Relaxed crystal structures

TiV3 (P4/nmm), no spin, relaxed in r2SCAN:
{"group": "P4/nmm", "origin": 2, "cell": {"a": 3.01, "c": 12.578}, "sites": [["Ti", "2c", 0.25, 0.25, 0.0784], ["V", "2c", 0.25, 0.25, 0.3228], ["V", "2c", 0.25, 0.25, 0.5593], ["V", "2c", 0.25, 0.25, 0.7882]]}

TiV3 (Fm-3m), no spin, relaxed in r2SCAN:
{"group": "Fm-3m", "cell": {"a": 6.09}, "sites": [["Ti", "4a", 0, 0, 0], ["V", "4b", 0.5, 0.5, 0.5], ["V", "8c", 0.25, 0.25, 0.25]]}

TiV3 (P4/nmm), relaxed in revTPSS:
{"group": "P4/nmm", "origin": 2, "cell": {"a": 2.993, "c": 12.533}, "sites": [["Ti", "2c", 0.25, 0.25, 0.0774], ["V", "2c", 0.25, 0.25, 0.3226], ["V", "2c", 0.25, 0.25, 0.5595], ["V", "2c", 0.25, 0.25, 0.7894]]}
